Relaxed structures from a DFT study of Si on Mo's site in free-standing monolayer 2H-MoSe2

They can include metastable forms and reference structures, such as a clean host or a free molecule. Learned potentials proposed many of the starting structures, and made any amorphous part.

A slab (Mo35Se72Si), relaxed in HSE06:
108
Lattice="19.6876 0 0 -9.8438 17.05 0 0 0 19" pbc="T T F"
Se 0.026 2.078 7.661
Se 1.68 4.792 7.75
Se -1.656 4.86 7.706
Se 16.407 1.817 7.792
Se 3.352 1.875 7.82
Se 6.589 1.884 7.844
Se 9.85 1.888 7.831
Se 13.125 1.875 7.82
Se 4.948 4.746 7.821
Se 8.217 4.735 7.832
Se 11.488 4.733 7.827
Se 14.764 4.742 7.792
Se -3.296 7.612 7.813
Se 0.006 7.625 7.793
Se 3.296 7.607 7.81
Se 6.575 7.587 7.84
Se 9.848 7.583 7.845
Se 13.121 7.589 7.832
Se -1.653 10.446 7.831
Se 1.64 10.439 7.833
Se -0.011 13.267 7.844
Se 4.877 16.044 7.836
Se -1.646 16.098 7.846
Se 1.63 16.092 7.844
Se -4.941 10.447 7.852
Se 4.927 10.425 7.851
Se 8.207 10.424 7.881
Se 11.477 10.431 7.879
Se -6.618 13.307 7.909
Se -3.311 13.279 7.87
Se 3.282 13.251 7.865
Se 6.582 13.251 7.905
Se 9.839 13.261 7.933
Se -4.939 16.105 7.881
Se 8.201 16.117 8.075
Se -8.356 16.289 8.106
Mo -1.587 2.949 9.277
Mo 14.782 2.848 9.433
Mo 1.737 2.897 9.387
Mo -3.276 5.688 9.436
Mo -0.002 5.705 9.406
Mo 3.287 5.715 9.448
Mo 9.842 0.001 9.491
Mo 8.224 2.844 9.487
Mo 11.497 2.833 9.475
Mo 4.95 2.855 9.48
Mo 6.577 5.688 9.479
Mo 9.854 5.681 9.484
Mo 13.141 5.68 9.467
Mo -4.926 8.533 9.483
Mo -1.64 8.539 9.461
Mo 1.645 8.535 9.464
Mo 4.92 8.525 9.487
Mo 8.208 8.515 9.506
Mo 11.49 8.514 9.502
Mo 6.544 11.343 9.532
Mo -6.565 11.374 9.527
Mo -3.288 11.37 9.5
Mo -0.007 11.371 9.488
Mo 3.276 11.355 9.503
Mo -4.94 14.221 9.54
Mo -1.642 14.212 9.504
Mo 1.629 14.201 9.501
Mo 4.906 14.195 9.536
Mo -3.265 17.043 9.508
Mo 3.277 17.034 9.492
Mo 6.425 16.977 9.533
Mo 3.348 0.057 9.567
Mo 9.842 11.347 9.554
Mo 8.192 14.104 9.624
Mo 11.451 14.172 9.617
Si 9.797 16.509 9.901
Se 0.032 1.741 10.792
Se 16.492 1.913 11.025
Se 6.583 1.908 11.14
Se 9.861 1.899 11.137
Se 13.159 1.91 11.113
Se 3.291 1.978 11.139
Se -1.601 4.709 11.055
Se 1.631 4.745 11.07
Se 8.213 4.738 11.133
Se 11.504 4.73 11.122
Se 14.794 4.725 11.099
Se 4.922 4.76 11.114
Se -3.27 7.566 11.106
Se 0 7.566 11.093
Se 3.27 7.574 11.123
Se 6.558 7.566 11.141
Se 9.852 7.559 11.148
Se 13.141 7.559 11.135
Se -1.641 10.41 11.135
Se 1.625 10.405 11.137
Se 1.625 16.104 11.143
Se -4.914 10.409 11.154
Se 4.897 10.388 11.163
Se 8.189 10.38 11.18
Se 11.501 10.385 11.176
Se -6.55 13.239 11.212
Se 3.25 13.237 11.163
Se 6.508 13.193 11.222
Se -3.277 13.258 11.159
Se -0.009 13.254 11.151
Se -4.877 16.116 11.198
Se -1.627 16.105 11.154
Se 4.831 16.075 11.207
Se 9.847 13.187 11.265
Se 8.01 16.017 11.328
Se -8.099 16.085 11.339

A slab (Mo35Se72Si), relaxed in HSE06:
108
Lattice="19.6876 0 0 -9.8438 17.05 0 0 0 19" pbc="T T F"
Se -0.001 2.106 7.654
Se 16.381 1.85 7.841
Se 3.309 1.85 7.841
Se 4.935 4.742 7.839
Se 14.754 4.741 7.839
Se -1.666 4.837 7.755
Se 1.667 4.836 7.755
Se -3.296 7.612 7.844
Se 0 7.631 7.824
Se 3.297 7.611 7.844
Se 6.575 1.878 7.862
Se 9.844 1.887 7.863
Se 13.114 1.877 7.862
Se 8.208 4.732 7.861
Se 11.481 4.732 7.861
Se 6.571 7.585 7.867
Se 9.844 7.58 7.877
Se 13.118 7.585 7.868
Se -4.933 10.433 7.884
Se -1.646 10.443 7.864
Se 1.647 10.443 7.864
Se 4.933 10.433 7.884
Se 8.208 10.422 7.91
Se 11.481 10.423 7.91
Se -6.594 13.273 7.933
Se -3.296 13.263 7.9
Se 0 13.267 7.877
Se 3.296 13.263 7.9
Se 6.595 13.272 7.933
Se -4.907 16.071 7.883
Se -1.638 16.094 7.878
Se 1.639 16.094 7.878
Se 4.907 16.07 7.883
Se 9.844 13.25 7.96
Se -8.269 16.184 8.106
Se 8.267 16.181 8.105
Mo -1.655 2.942 9.356
Mo 1.658 2.941 9.357
Mo 0 5.71 9.435
Mo 9.844 0 9.523
Mo 4.93 2.848 9.489
Mo 8.206 2.836 9.512
Mo 11.483 2.836 9.513
Mo 14.759 2.848 9.49
Mo -3.281 5.705 9.476
Mo 3.282 5.704 9.475
Mo 6.561 5.682 9.505
Mo 9.844 5.677 9.516
Mo 13.128 5.682 9.505
Mo -4.924 8.527 9.518
Mo -1.643 8.538 9.496
Mo 1.644 8.538 9.495
Mo 4.924 8.527 9.518
Mo 8.202 8.511 9.535
Mo 11.487 8.511 9.535
Mo -3.281 11.361 9.534
Mo 0 11.371 9.521
Mo 3.282 11.361 9.534
Mo -1.636 14.205 9.535
Mo 1.637 14.205 9.535
Mo -3.272 17.039 9.532
Mo 3.273 17.039 9.532
Mo 9.844 11.339 9.583
Mo -6.554 11.356 9.56
Mo 6.554 11.356 9.56
Mo 8.208 14.128 9.643
Mo 11.48 14.129 9.643
Mo -4.923 14.206 9.569
Mo 4.923 14.206 9.569
Mo -6.45 17.025 9.585
Mo 6.451 17.023 9.585
Si 9.843 16.498 9.872
Se 0 1.733 10.801
Se 3.234 1.949 11.105
Se 16.457 1.948 11.104
Se -1.614 4.735 11.094
Se 1.615 4.735 11.094
Se 4.908 4.741 11.139
Se 14.78 4.74 11.14
Se -3.27 7.572 11.149
Se 0 7.569 11.125
Se 3.271 7.572 11.149
Se 6.556 1.907 11.16
Se 9.844 1.898 11.168
Se 13.133 1.907 11.16
Se 8.198 4.732 11.159
Se 11.49 4.732 11.159
Se 6.553 7.56 11.17
Se 9.844 7.556 11.18
Se 13.136 7.56 11.171
Se -4.906 10.397 11.191
Se -1.633 10.408 11.169
Se 1.633 10.408 11.169
Se 4.907 10.397 11.191
Se 8.188 10.38 11.209
Se 11.5 10.38 11.209
Se -6.53 13.214 11.248
Se -3.264 13.246 11.193
Se 3.265 13.246 11.193
Se 6.53 13.214 11.248
Se 0 13.254 11.184
Se -4.851 16.09 11.241
Se -1.626 16.104 11.18
Se 1.627 16.104 11.18
Se 4.852 16.089 11.242
Se 9.844 13.184 11.288
Se -8.071 16.047 11.345
Se 8.071 16.046 11.346

A slab (Mo35Se72Si, charge +2), relaxed in HSE06:
108
Lattice="19.6876 0 0 -9.8438 17.05 0 0 0 19" pbc="T T F"
Se -0.001 2.138 7.631
Se -1.678 4.87 7.698
Se 1.677 4.869 7.697
Se 3.301 1.837 7.794
Se 16.386 1.837 7.794
Se 6.572 1.88 7.828
Se 9.844 1.887 7.828
Se 13.115 1.88 7.828
Se 4.942 4.746 7.798
Se 8.21 4.733 7.832
Se 11.477 4.733 7.832
Se 14.745 4.746 7.798
Se -3.303 7.616 7.817
Se 0 7.641 7.794
Se 3.303 7.616 7.817
Se 6.575 7.588 7.84
Se 13.112 7.588 7.84
Se -1.65 10.448 7.841
Se 1.649 10.448 7.841
Se 9.843 7.579 7.851
Se -4.939 10.434 7.863
Se 4.939 10.434 7.862
Se 8.21 10.418 7.894
Se 11.477 10.419 7.894
Se 9.843 13.244 7.95
Se -6.613 13.271 7.927
Se -3.302 13.263 7.881
Se 0 13.271 7.853
Se 3.302 13.263 7.881
Se 6.612 13.271 7.927
Se -4.915 16.063 7.86
Se -1.646 16.099 7.858
Se 1.645 16.099 7.858
Se 4.915 16.064 7.86
Se -8.279 16.184 8.101
Se 8.279 16.183 8.102
Mo -1.647 2.973 9.292
Mo 1.648 2.973 9.292
Mo 4.922 2.855 9.449
Mo 14.766 2.855 9.449
Mo -3.284 5.689 9.439
Mo 0 5.702 9.398
Mo 3.283 5.689 9.438
Mo 6.547 -0.001 9.507
Mo 9.844 0.012 9.498
Mo 8.206 2.832 9.484
Mo 11.481 2.833 9.484
Mo 6.557 5.682 9.476
Mo 9.843 5.677 9.49
Mo 13.13 5.682 9.476
Mo -1.645 8.537 9.469
Mo 1.644 8.537 9.469
Mo 4.93 8.524 9.495
Mo 8.204 8.505 9.516
Mo 11.483 8.505 9.516
Mo 14.757 8.525 9.495
Mo 6.557 11.35 9.547
Mo 13.13 11.35 9.547
Mo -3.288 11.36 9.515
Mo 0 11.374 9.5
Mo 3.287 11.36 9.515
Mo -1.639 14.207 9.514
Mo 1.638 14.207 9.514
Mo 3.296 17.048 9.507
Mo 9.844 11.334 9.574
Mo 8.23 14.128 9.648
Mo 11.457 14.129 9.647
Mo -4.934 14.211 9.553
Mo 4.933 14.211 9.553
Mo -6.455 17.022 9.563
Mo 6.455 17.022 9.563
Si 9.843 16.448 9.935
Se 0 1.776 10.778
Se 3.223 1.943 11.066
Se 6.546 1.919 11.132
Se 9.844 1.902 11.148
Se 13.141 1.919 11.132
Se 16.464 1.943 11.066
Se -1.612 4.729 11.061
Se 1.611 4.73 11.062
Se 4.907 4.737 11.111
Se 8.197 4.73 11.133
Se 11.49 4.73 11.133
Se 14.78 4.737 11.112
Se -3.273 7.563 11.119
Se 0 7.563 11.096
Se 3.272 7.563 11.118
Se -1.634 10.406 11.149
Se 1.633 10.406 11.149
Se 9.843 7.548 11.164
Se 6.553 7.554 11.152
Se 13.134 7.554 11.152
Se -4.907 10.391 11.176
Se 4.906 10.39 11.176
Se 8.186 10.367 11.198
Se 11.501 10.367 11.198
Se -6.534 13.205 11.237
Se -3.266 13.246 11.175
Se 3.266 13.246 11.175
Se 6.533 13.205 11.237
Se 0 13.258 11.166
Se -4.856 16.091 11.224
Se -1.633 16.114 11.153
Se 1.632 16.114 11.153
Se 4.855 16.091 11.223
Se 9.844 13.162 11.298
Se -8.048 16.04 11.369
Se 8.047 16.04 11.369

A slab (Mo35Se72Si, charge -1, net moment 1 μB), relaxed in r2SCAN+rVV10:
108
Lattice="19.822 0 0 -9.911 17.1663 0 0 0 19" pbc="T T F"
Se 0.002 2.103 7.651
Se 3.355 1.877 7.841
Se 16.508 1.851 7.838
Se 1.681 4.831 7.775
Se 4.97 4.774 7.847
Se 14.864 4.77 7.838
Se -1.67 4.873 7.754
Se -3.316 7.661 7.846
Se 0.003 7.676 7.825
Se 3.315 7.658 7.841
Se 6.624 1.892 7.869
Se 9.914 1.899 7.863
Se 13.21 1.887 7.857
Se 8.266 4.765 7.862
Se 11.564 4.764 7.861
Se 6.614 7.637 7.868
Se 9.913 7.633 7.876
Se 13.211 7.637 7.866
Se -4.969 10.51 7.881
Se -1.661 10.512 7.861
Se 1.652 10.509 7.861
Se 4.96 10.499 7.879
Se 8.261 10.497 7.905
Se 11.556 10.5 7.906
Se 3.307 13.345 7.892
Se -6.642 13.379 7.924
Se -3.322 13.36 7.895
Se -0.006 13.354 7.872
Se 6.624 13.353 7.922
Se -4.954 16.199 7.896
Se -1.652 16.203 7.871
Se 1.643 16.2 7.871
Se 4.924 16.169 7.871
Se 9.909 13.354 7.954
Se -8.346 16.338 8.105
Se 8.288 16.265 8.091
Mo -1.632 2.956 9.345
Mo 1.715 2.917 9.396
Mo -0.001 5.748 9.445
Mo 4.968 2.868 9.508
Mo 8.27 2.858 9.52
Mo 11.569 2.852 9.516
Mo 14.871 2.861 9.488
Mo -3.299 5.74 9.483
Mo 6.613 5.724 9.513
Mo 9.915 5.717 9.521
Mo 13.223 5.72 9.509
Mo 3.302 5.751 9.484
Mo -4.957 8.589 9.522
Mo -1.653 8.597 9.501
Mo 1.654 8.595 9.502
Mo 4.952 8.584 9.523
Mo 8.259 8.575 9.539
Mo 11.567 8.574 9.538
Mo -3.305 11.444 9.536
Mo -0.004 11.447 9.524
Mo 3.297 11.435 9.536
Mo -1.649 14.304 9.537
Mo 1.642 14.298 9.536
Mo -3.285 17.149 9.538
Mo 3.289 17.147 9.531
Mo -0.002 17.161 9.526
Mo 3.394 0.029 9.59
Mo -6.604 11.446 9.56
Mo 6.591 11.43 9.561
Mo 9.908 11.425 9.583
Mo 8.24 14.221 9.639
Mo -4.961 14.307 9.571
Mo 4.943 14.292 9.568
Mo 11.562 14.253 9.638
Mo 6.476 17.12 9.58
Si 9.889 16.597 9.859
Se 0.02 1.712 10.791
Se 16.589 1.946 11.098
Se -1.617 4.753 11.105
Se 1.634 4.762 11.105
Se 14.888 4.764 11.149
Se 0.001 7.619 11.139
Se 6.612 1.914 11.175
Se 9.919 1.908 11.178
Se 13.234 1.914 11.166
Se 3.286 1.975 11.158
Se 4.946 4.782 11.153
Se 8.26 4.766 11.174
Se 11.574 4.762 11.169
Se -3.292 7.624 11.16
Se 3.291 7.625 11.166
Se 6.599 7.616 11.181
Se 9.914 7.613 11.189
Se 13.227 7.614 11.18
Se -4.945 10.478 11.198
Se -1.649 10.481 11.18
Se 1.639 10.478 11.18
Se 4.935 10.467 11.2
Se 8.244 10.458 11.217
Se 11.575 10.461 11.215
Se -3.292 13.343 11.201
Se -0.005 13.343 11.192
Se 3.278 13.331 11.202
Se -4.9 16.213 11.238
Se -1.637 16.21 11.194
Se 1.634 16.21 11.188
Se 4.872 16.189 11.248
Se -6.583 13.321 11.253
Se 6.562 13.298 11.255
Se 9.911 13.291 11.287
Se 8.107 16.146 11.345
Se -8.143 16.181 11.349

A slab (Mo35Se72Si, charge -1, net moment 1 μB), relaxed in r2SCAN+rVV10:
108
Lattice="19.822 0 0 -9.911 17.1663 0 0 0 19" pbc="T T F"
Se 3.323 1.918 7.844
Se 6.618 1.903 7.847
Se 9.916 1.905 7.842
Se 13.219 1.901 7.845
Se -1.649 4.825 7.808
Se 1.663 4.809 7.823
Se 4.958 4.779 7.847
Se 8.263 4.767 7.844
Se 11.569 4.765 7.846
Se 14.875 4.769 7.845
Se -3.303 7.642 7.842
Se 0.004 7.646 7.846
Se 3.306 7.644 7.837
Se 6.608 7.629 7.843
Se 9.914 7.627 7.844
Se 13.22 7.627 7.842
Se -4.947 10.488 7.839
Se -1.65 10.495 7.839
Se 1.647 10.494 7.839
Se 4.945 10.482 7.837
Se 8.252 10.482 7.847
Se 11.573 10.483 7.847
Se -6.59 13.336 7.827
Se -0.002 13.348 7.839
Se 3.293 13.341 7.846
Se 6.581 13.323 7.826
Se 9.911 13.327 7.841
Se -3.301 13.35 7.848
Se -4.931 16.205 7.826
Se -1.644 16.207 7.839
Se 1.642 16.206 7.842
Se 4.909 16.183 7.809
Se 0.006 1.929 7.924
Se 16.539 1.896 7.869
Se -8.283 16.226 7.928
Se 8.245 16.199 7.923
Mo 3.39 0.016 9.5
Mo 1.726 2.949 9.499
Mo 4.969 2.867 9.5
Mo 8.269 2.859 9.5
Mo 11.567 2.854 9.5
Mo 14.865 2.862 9.5
Mo -1.669 2.995 9.5
Mo -3.292 5.739 9.5
Mo 0 5.737 9.5
Mo 6.612 5.726 9.5
Mo 9.915 5.72 9.5
Mo 13.223 5.722 9.5
Mo 3.3 5.753 9.5
Mo -4.953 8.587 9.5
Mo -1.651 8.596 9.5
Mo 1.658 8.595 9.5
Mo 4.953 8.585 9.5
Mo 8.259 8.577 9.5
Mo 11.569 8.575 9.5
Mo -6.585 11.44 9.5
Mo -3.298 11.439 9.5
Mo -0.002 11.446 9.5
Mo 3.297 11.434 9.5
Mo 6.58 11.433 9.5
Mo 9.913 11.428 9.5
Mo 8.227 14.198 9.499
Mo 11.587 14.221 9.5
Mo -4.955 14.305 9.5
Mo -1.644 14.303 9.5
Mo 1.642 14.299 9.5
Mo 4.943 14.298 9.5
Mo -3.288 17.149 9.5
Mo 3.295 17.149 9.5
Mo 6.487 17.114 9.5
Si -9.906 17.163 9.499
Mo -0.001 17.163 9.5
Se 0.006 1.929 11.075
Se 16.538 1.896 11.131
Se -8.282 16.227 11.072
Se 8.247 16.199 11.074
Se 3.323 1.919 11.155
Se 6.618 1.903 11.153
Se 9.916 1.905 11.157
Se 13.218 1.901 11.155
Se -1.649 4.826 11.192
Se 1.663 4.809 11.176
Se 4.958 4.778 11.152
Se 8.263 4.767 11.155
Se 11.569 4.765 11.153
Se 14.874 4.769 11.155
Se -3.303 7.642 11.157
Se 0.004 7.646 11.153
Se 3.306 7.644 11.162
Se 6.608 7.629 11.157
Se 9.914 7.627 11.156
Se 13.22 7.627 11.157
Se -4.947 10.488 11.16
Se -1.65 10.495 11.161
Se 1.647 10.494 11.16
Se 4.945 10.483 11.162
Se 8.252 10.482 11.152
Se 11.573 10.483 11.153
Se -6.59 13.336 11.173
Se -3.3 13.35 11.152
Se -0.002 13.348 11.161
Se 3.293 13.341 11.153
Se 6.581 13.323 11.174
Se 9.911 13.326 11.159
Se -4.931 16.205 11.174
Se -1.644 16.207 11.16
Se 1.642 16.206 11.157
Se 4.909 16.183 11.191

A slab (Mo35Se72Si, charge -1, net moment 1 μB), relaxed in HSE06:
108
Lattice="19.6876 0 0 -9.8438 17.05 0 0 0 19" pbc="T T F"
Se 0.002 2.08 7.674
Se 16.398 1.841 7.847
Se 3.334 1.863 7.846
Se 4.938 4.742 7.848
Se 14.763 4.738 7.841
Se -1.657 4.843 7.756
Se 1.67 4.8 7.777
Se -3.294 7.61 7.847
Se 0.003 7.625 7.826
Se 3.293 7.608 7.841
Se 6.581 1.878 7.873
Se 9.848 1.885 7.866
Se 13.121 1.873 7.862
Se 8.212 4.732 7.863
Se 11.487 4.73 7.864
Se 6.571 7.585 7.868
Se 9.847 7.581 7.877
Se 13.122 7.585 7.867
Se -4.934 10.438 7.883
Se -1.649 10.442 7.863
Se 1.641 10.439 7.862
Se 4.926 10.428 7.879
Se 8.206 10.425 7.906
Se 11.481 10.427 7.907
Se -6.593 13.284 7.924
Se -3.299 13.27 7.9
Se -0.006 13.265 7.875
Se 3.284 13.255 7.895
Se 6.576 13.261 7.922
Se -4.919 16.089 7.899
Se -1.64 16.093 7.876
Se 1.63 16.09 7.876
Se 4.886 16.058 7.87
Se 9.844 13.259 7.955
Se -8.293 16.222 8.112
Se 8.231 16.152 8.095
Mo -1.622 2.948 9.349
Mo 1.708 2.904 9.396
Mo -0.001 5.711 9.44
Mo 8.215 2.839 9.516
Mo 11.49 2.833 9.512
Mo 14.768 2.843 9.486
Mo 4.937 2.85 9.503
Mo -3.275 5.703 9.478
Mo 3.282 5.715 9.478
Mo 6.57 5.686 9.506
Mo 9.849 5.678 9.516
Mo 13.134 5.681 9.505
Mo -4.923 8.53 9.517
Mo -1.641 8.54 9.495
Mo 1.644 8.538 9.494
Mo 4.92 8.527 9.515
Mo 8.203 8.516 9.532
Mo 11.49 8.515 9.532
Mo -3.282 11.365 9.532
Mo -0.004 11.37 9.519
Mo 3.275 11.357 9.53
Mo -1.637 14.207 9.534
Mo 1.63 14.201 9.532
Mo -3.261 17.032 9.536
Mo -0.003 17.045 9.523
Mo 3.266 17.03 9.529
Mo 3.375 0.028 9.587
Mo 9.842 11.345 9.575
Mo -6.556 11.366 9.555
Mo 6.545 11.351 9.554
Mo 8.184 14.115 9.63
Mo 11.486 14.146 9.63
Mo -4.928 14.209 9.567
Mo 4.908 14.196 9.563
Mo 6.423 16.996 9.576
Si 9.818 16.532 9.849
Se 0.02 1.723 10.801
Se 16.479 1.935 11.085
Se 3.268 1.965 11.146
Se -1.607 4.731 11.098
Se 1.627 4.738 11.095
Se 14.788 4.733 11.138
Se 4.913 4.753 11.14
Se -3.269 7.573 11.147
Se 0.002 7.57 11.126
Se 6.569 1.903 11.163
Se 9.852 1.895 11.168
Se 13.143 1.901 11.156
Se 8.204 4.735 11.161
Se 11.497 4.73 11.157
Se 3.27 7.576 11.151
Se 6.554 7.565 11.167
Se 9.847 7.561 11.176
Se 13.138 7.562 11.168
Se -4.91 10.405 11.186
Se -1.636 10.409 11.168
Se 1.629 10.407 11.167
Se 4.901 10.395 11.186
Se 8.188 10.386 11.202
Se 11.498 10.388 11.202
Se -6.537 13.228 11.242
Se 3.256 13.239 11.19
Se 6.517 13.206 11.242
Se -3.27 13.252 11.19
Se -0.004 13.251 11.182
Se -4.866 16.103 11.229
Se -1.626 16.1 11.185
Se 1.622 16.099 11.178
Se 4.835 16.076 11.243
Se 9.845 13.199 11.269
Se 8.053 16.032 11.325
Se -8.095 16.07 11.326

A slab (Mo35Se72Si, charge -1, net moment 1 μB), relaxed in HSE06:
108
Lattice="19.6876 0 0 -9.8438 17.05 0 0 0 19" pbc="T T F"
Se 9.847 1.892 7.849
Se -1.639 4.794 7.814
Se 1.653 4.776 7.833
Se -3.281 7.591 7.85
Se 3.283 7.593 7.844
Se 13.129 7.576 7.849
Se -4.914 10.417 7.846
Se -1.64 10.424 7.846
Se 1.635 10.423 7.847
Se 4.909 10.411 7.844
Se -6.546 13.244 7.833
Se 6.535 13.23 7.833
Se 9.844 13.233 7.849
Se -0.004 13.258 7.846
Se -4.898 16.096 7.833
Se -1.634 16.097 7.846
Se 1.629 16.096 7.85
Se 4.872 16.073 7.814
Se 0.007 1.918 7.933
Se 3.305 1.908 7.85
Se 6.574 1.89 7.855
Se 13.127 1.889 7.852
Se 16.424 1.885 7.878
Se 4.925 4.748 7.854
Se 8.206 4.735 7.851
Se 11.489 4.733 7.853
Se 14.772 4.738 7.852
Se 0.003 7.593 7.854
Se 6.562 7.578 7.85
Se 9.846 7.575 7.851
Se 8.194 10.41 7.854
Se 11.494 10.411 7.855
Se -3.28 13.26 7.856
Se 3.27 13.25 7.853
Se -8.229 16.118 7.935
Se 8.186 16.085 7.932
Mo 3.37 0.022 9.5
Mo 8.214 2.841 9.5
Mo 11.487 2.834 9.5
Mo 14.76 2.845 9.5
Mo 1.718 2.926 9.5
Mo 4.937 2.851 9.5
Mo -1.658 2.978 9.5
Mo -3.272 5.7 9.5
Mo -0.002 5.699 9.5
Mo 3.278 5.716 9.5
Mo 6.567 5.688 9.5
Mo 9.847 5.681 9.5
Mo 13.133 5.684 9.5
Mo -4.921 8.528 9.5
Mo -1.64 8.538 9.5
Mo 1.645 8.537 9.5
Mo 4.918 8.527 9.5
Mo 8.202 8.518 9.5
Mo 11.49 8.516 9.5
Mo 9.844 11.348 9.5
Mo -6.54 11.362 9.5
Mo -3.277 11.361 9.5
Mo -0.003 11.368 9.5
Mo 3.274 11.357 9.5
Mo 6.533 11.353 9.5
Mo 8.17 14.099 9.5
Mo 11.508 14.121 9.5
Mo -4.924 14.209 9.5
Mo -1.634 14.207 9.5
Mo 1.63 14.202 9.5
Mo 4.908 14.202 9.5
Si -9.837 17.045 9.499
Mo -3.266 17.032 9.5
Mo -0.002 17.047 9.5
Mo 3.271 17.033 9.5
Mo 6.436 16.997 9.5
Se 0.007 1.918 11.068
Se 3.305 1.908 11.15
Se 6.574 1.89 11.145
Se 13.127 1.889 11.148
Se 16.424 1.884 11.122
Se 4.925 4.748 11.146
Se 8.206 4.735 11.149
Se 11.489 4.733 11.146
Se 14.772 4.738 11.148
Se -3.282 7.591 11.15
Se 0.003 7.593 11.146
Se 6.562 7.578 11.15
Se 9.846 7.575 11.149
Se 8.194 10.41 11.146
Se 11.494 10.411 11.145
Se -3.28 13.26 11.144
Se 3.27 13.25 11.146
Se -8.229 16.118 11.065
Se 1.629 16.096 11.15
Se 8.187 16.086 11.066
Se 9.847 1.892 11.151
Se -1.639 4.794 11.186
Se 1.653 4.776 11.167
Se 3.283 7.593 11.156
Se 13.129 7.576 11.151
Se -4.914 10.417 11.154
Se -1.64 10.424 11.154
Se 1.635 10.423 11.153
Se 4.909 10.411 11.156
Se -6.546 13.244 11.167
Se 6.535 13.231 11.167
Se 9.844 13.233 11.15
Se -0.003 13.258 11.154
Se -4.899 16.096 11.167
Se -1.634 16.097 11.154
Se 4.872 16.073 11.185

A slab (Mo35Se72Si, charge -2), relaxed in r2SCAN+rVV10:
108
Lattice="19.822 0 0 -9.911 17.1663 0 0 0 19" pbc="T T F"
Se 3.313 1.913 7.849
Se 6.613 1.9 7.848
Se 9.912 1.904 7.844
Se 13.211 1.9 7.849
Se 16.511 1.913 7.85
Se -1.655 4.806 7.822
Se 1.657 4.806 7.823
Se 4.952 4.777 7.848
Se 8.258 4.768 7.846
Se 11.565 4.768 7.846
Se 14.871 4.776 7.849
Se -3.3 7.644 7.839
Se 0.001 7.641 7.847
Se 3.302 7.644 7.839
Se 6.605 7.632 7.844
Se 9.912 7.631 7.846
Se 13.219 7.632 7.844
Se -4.942 10.486 7.839
Se -1.646 10.494 7.839
Se 1.648 10.494 7.839
Se 4.943 10.486 7.839
Se 8.251 10.49 7.848
Se 11.573 10.49 7.848
Se -6.577 13.33 7.822
Se -3.293 13.346 7.847
Se 0.001 13.346 7.839
Se 3.295 13.346 7.847
Se 6.579 13.33 7.823
Se 9.912 13.341 7.849
Se -4.921 16.198 7.822
Se -1.64 16.204 7.839
Se 1.642 16.204 7.839
Se 4.922 16.198 7.823
Se 0.001 1.907 7.934
Se -8.258 16.213 7.933
Se 8.261 16.213 7.934
Si 0.002 0.001 9.5
Mo 3.41 0.007 9.5
Mo 16.413 0.006 9.5
Mo 1.711 2.95 9.5
Mo 4.963 2.865 9.5
Mo 8.264 2.858 9.5
Mo 11.56 2.858 9.5
Mo 14.861 2.865 9.5
Mo 18.113 2.951 9.5
Mo 0.001 5.734 9.5
Mo 6.607 5.727 9.5
Mo 9.912 5.722 9.5
Mo 13.217 5.727 9.5
Mo -3.292 5.752 9.5
Mo 3.293 5.752 9.5
Mo -4.948 8.587 9.5
Mo -1.652 8.596 9.5
Mo 1.654 8.596 9.5
Mo 4.95 8.588 9.5
Mo 8.255 8.582 9.5
Mo 11.568 8.582 9.5
Mo -6.576 11.44 9.5
Mo -3.293 11.437 9.5
Mo 0.001 11.445 9.5
Mo 3.295 11.437 9.5
Mo 6.578 11.44 9.5
Mo 9.912 11.437 9.5
Mo 8.213 14.21 9.5
Mo 11.611 14.21 9.5
Mo -4.944 14.3 9.5
Mo -1.64 14.301 9.5
Mo 1.641 14.3 9.5
Mo 4.946 14.3 9.5
Mo -3.283 17.142 9.5
Mo 3.285 17.142 9.5
Mo 0.001 17.159 9.5
Se 0.001 1.908 11.067
Se -8.258 16.213 11.066
Se 8.261 16.214 11.066
Se 3.314 1.913 11.15
Se 6.613 1.9 11.151
Se 9.912 1.904 11.155
Se 13.21 1.9 11.151
Se 16.51 1.913 11.151
Se -1.655 4.806 11.177
Se 1.657 4.806 11.177
Se 4.952 4.777 11.151
Se 8.258 4.768 11.153
Se 11.565 4.768 11.154
Se 14.871 4.777 11.151
Se -3.3 7.644 11.161
Se 0.001 7.641 11.152
Se 3.302 7.643 11.161
Se 6.605 7.632 11.155
Se 9.912 7.631 11.154
Se 13.219 7.632 11.155
Se -4.942 10.486 11.161
Se -1.646 10.494 11.16
Se 1.648 10.494 11.16
Se 4.943 10.486 11.161
Se 8.251 10.49 11.151
Se 11.573 10.49 11.151
Se -6.576 13.33 11.177
Se -3.293 13.346 11.152
Se 0.001 13.346 11.16
Se 3.295 13.346 11.152
Se 6.578 13.33 11.177
Se 9.912 13.341 11.151
Se -4.921 16.198 11.177
Se -1.64 16.204 11.161
Se 1.642 16.204 11.161
Se 4.922 16.198 11.178
